Relaxed point defects in Cu2CdSiS4 (Pmn21)

Each is one defect in a periodic cell, named by the atoms that it adds and removes. Nearby atoms may have rearranged, and its site needn't be the most stable one. Unless it was free, the lattice is the bulk crystal's, which may come from another functional.

One interstitial Na atom (Cd8Cu16NaS32Si8, charge +1), relaxed in HSE06:
65
Lattice="7.611 6.4396 -6.2391 7.611 -6.4396 -6.2391 -7.611 6.4396 -6.2391" pbc="T T T"
S 7.605 4.514 -16.618
S 5.603 7.517 -16.389
Cu 5.553 5.193 -15.684
S 3.783 1.84 -13.528
S 11.45 1.839 -13.528
S 3.838 8.288 -13.517
S 1.717 5.429 -13.366
S 5.88 5.279 -13.275
S 7.614 2.261 -13.083
Cu 1.863 1.123 -12.46
Cu 5.703 1.106 -12.498
Cu 9.529 1.109 -12.499
Cu 13.369 1.123 -12.459
Cd 3.705 4.122 -12.496
Si 7.608 4.285 -12.476
Cu 5.743 7.514 -12.476
Cu 1.909 7.583 -12.486
S -0.014 4.859 -10.503
S 7.609 -1.912 -10.418
S 7.607 4.503 -10.368
S 2.039 1.05 -10.154
S 5.486 1.042 -10.208
S 9.759 1.038 -10.212
S 5.546 7.436 -10.19
S -2.128 7.491 -10.198
S 2.135 7.483 -10.199
S 3.891 -2.39 -10.013
S 11.323 -2.385 -10.01
S 3.795 4.07 -9.972
Cd 0.07 2.671 -9.505
Cu 2.035 -1.3 -9.403
Cu 5.714 -1.115 -9.407
Cu 9.5 -1.108 -9.401
Si 3.789 2.024 -9.395
Si 11.454 2.027 -9.395
Cd 7.627 2.183 -9.374
Cu -1.975 5.315 -9.362
Cu 1.953 5.303 -9.365
Si 3.85 8.452 -9.412
Cd 0.007 8.62 -9.378
Cu 5.686 5.268 -9.35
Na -0.004 0.152 -8.466
S 3.785 1.849 -7.278
S 5.891 -1.014 -7.132
S -5.914 5.386 -7.053
S -1.704 5.378 -7.084
S 1.704 5.38 -7.085
S 5.913 5.385 -7.054
S 1.73 -1.161 -7.03
S 0.005 2.348 -6.923
S 7.616 -4.053 -6.831
S 7.615 2.324 -6.842
Si 7.61 -1.981 -6.363
Cd 3.908 -2.321 -6.251
Cd -3.809 4.167 -6.303
Cd 3.807 4.169 -6.3
Si 0 4.392 -6.294
Si 7.611 4.37 -6.282
Cu 1.878 1.076 -6.237
Cu 5.713 1.14 -6.246
S 2.075 0.996 -3.951
S 3.807 -2.365 -3.731
Si 3.77 2.018 -3.173
Cu 1.914 -1.17 -3.109
Cd 0.006 2.227 -3.134

One interstitial Na atom (Cd8Cu16NaS32Si8, atomic moments summing to 0.6 μB), relaxed in HSE06:
65
Lattice="7.611 6.4396 -6.2391 7.611 -6.4396 -6.2391 -7.611 6.4396 -6.2391" pbc="T T T"
S 7.616 4.514 -16.617
S 5.494 7.425 -16.435
Cu 5.573 5.186 -15.662
S 3.793 1.863 -13.521
S 11.441 1.862 -13.52
S 3.83 8.3 -13.539
S 1.747 5.449 -13.416
S 5.895 5.31 -13.3
S 7.616 2.283 -13.117
Cu 1.864 1.147 -12.475
Cu 5.72 1.1 -12.517
Cu 9.513 1.103 -12.518
Cu 13.369 1.145 -12.471
Cd 3.72 4.152 -12.504
Si 7.615 4.308 -12.508
Cu 1.92 7.588 -12.487
Cu 5.695 7.508 -12.445
S 0.002 5.201 -10.617
S 7.616 -1.853 -10.377
S 7.615 4.532 -10.398
S 2.139 0.974 -10.201
S 5.544 1.066 -10.224
S 9.694 1.066 -10.225
S -2.153 7.484 -10.194
S 2.163 7.481 -10.195
S 5.556 7.438 -10.15
S 3.889 -2.391 -10.026
S 11.342 -2.388 -10.027
S 3.803 4.055 -9.985
Cd 0.033 2.909 -9.49
Cu 2.047 -1.26 -9.416
Cu 5.691 -1.092 -9.436
Cu 9.54 -1.09 -9.434
Si 3.807 1.989 -9.431
Si 11.43 1.991 -9.43
Cd 7.62 2.229 -9.36
Cu -1.932 5.234 -9.372
Cu 1.939 5.232 -9.371
Cu 5.683 5.251 -9.354
Si 3.856 8.462 -9.404
Cd 0.006 8.599 -9.423
Na 0.004 0.333 -8.536
S 3.793 1.861 -7.301
S 5.87 -0.991 -7.179
S 1.725 -1.129 -7.059
S -5.913 5.395 -7.061
S -1.68 5.362 -7.084
S 1.687 5.363 -7.084
S 5.922 5.395 -7.061
S 7.616 -3.992 -6.795
S 7.616 2.333 -6.83
S 0.003 2.295 -6.691
Si 7.614 -1.897 -6.378
Cd 3.899 -2.288 -6.263
Cd -3.802 4.177 -6.317
Cd 3.809 4.177 -6.318
Si 7.616 4.38 -6.277
Cu 1.925 1.073 -6.209
Cu 5.702 1.146 -6.247
Si 0.004 4.35 -6.245
S 2.067 0.999 -3.913
S 3.816 -2.382 -3.745
Si 3.765 2.026 -3.165
Cu 1.935 -1.186 -3.114
Cd 0.006 2.278 -3.124

One interstitial Na atom (Cd8Cu16NaS32Si8, charge -1), loosely relaxed in HSE06:
65
Lattice="7.611 6.4396 -6.2391 7.611 -6.4396 -6.2391 -7.611 6.4396 -6.2391" pbc="T T T"
S 7.615 4.546 -16.623
S 5.573 7.494 -16.437
Cu 5.601 5.259 -15.677
S 3.835 1.858 -13.506
S 11.4 1.861 -13.505
S 1.742 5.442 -13.478
S 3.841 8.312 -13.549
S 5.889 5.266 -13.314
S 7.615 2.257 -13.08
Cu 5.725 1.047 -12.482
Cu 9.509 1.057 -12.48
Cu 1.854 1.175 -12.498
Cu 13.379 1.172 -12.493
Cd 3.69 4.156 -12.514
Si 7.616 4.291 -12.502
Cu 1.916 7.573 -12.532
Cu 5.59 7.416 -12.409
S 0.005 5.093 -10.711
S 7.618 -1.702 -10.588
S 7.616 4.528 -10.391
S 2.048 1.054 -10.202
S 5.495 1.056 -10.201
S 9.739 1.056 -10.201
S -2.076 7.509 -10.22
S 2.086 7.514 -10.221
S 5.453 7.392 -10.092
S 3.842 -2.395 -10.014
S 11.389 -2.397 -10.016
S 3.792 4.075 -9.998
Cu 5.706 -1.166 -9.509
Cu 9.528 -1.163 -9.506
Cu 2.015 -1.18 -9.441
Si 3.757 2.012 -9.447
Si 11.475 2.013 -9.446
Cd 7.617 2.193 -9.385
Cu -1.935 5.31 -9.412
Cu 1.951 5.325 -9.408
Si 3.792 8.448 -9.391
Cd 0.003 8.656 -9.378
Cu 5.679 5.225 -9.324
Cd 0.034 3.161 -9.049
Na 0.003 0.507 -8.364
S 3.78 1.872 -7.312
S 5.88 -0.998 -7.242
S 1.73 -1.173 -7.075
S -1.708 5.356 -7.121
S 1.722 5.365 -7.117
S 7.615 -4.021 -6.972
S -5.908 5.393 -7.044
S 5.919 5.394 -7.045
S 7.614 2.334 -6.845
Si 7.616 -1.951 -6.465
Si 0.009 4.139 -6.53
Cd 3.931 -2.28 -6.273
Cu 5.702 1.13 -6.292
Cd -3.778 4.19 -6.311
Cd 3.789 4.19 -6.312
Si 7.616 4.38 -6.278
Cu 2.029 0.978 -6.173
S 0.004 2.055 -5.995
S 2.167 0.952 -3.855
S 3.826 -2.365 -3.759
Cd 0.005 2.405 -3.342
Si 3.83 2.006 -3.154
Cu 1.939 -1.215 -3.083
